Relaxed structures: AuSn with Pd on 3 of 10 Au sites and Al on 5 of 10 Sn sites

The cell and atoms relaxed within their starting symmetry. The learned potential PET-MAD chose the sites of any additives.

The crystal (Al5Au7Pd3Sn5), relaxed in r2SCAN:
20
Lattice="6.8872 -0.0549 -0.3802 -0.0643 7.0105 -0.1889 -0.7738 -3.7042 8.2101" pbc="T T T"
Pd 0.16 0.057 0.223
Al 2.454 1.213 0.289
Sn 5.467 2.295 0.45
Au 4.451 -0.201 1.063
Au 1.204 3.054 1.554
Sn 3.495 4.532 2.047
Sn -0.052 5.765 2.435
Au 2.247 0.372 2.85
Pd 5.865 3.39 2.929
Sn 4.881 1.044 3.75
Al 1.107 2.315 4.085
Au 3.493 3.52 4.615
Al 2.648 -1.124 5.037
Pd 0.471 0.034 5.172
Sn -0.509 -2.499 5.938
Au 4.83 -0.234 6.178
Au 1.609 2.604 6.587
Al 4.164 2.18 6.747
Au 2.261 -0.193 7.467
Al -0.053 0.965 7.659
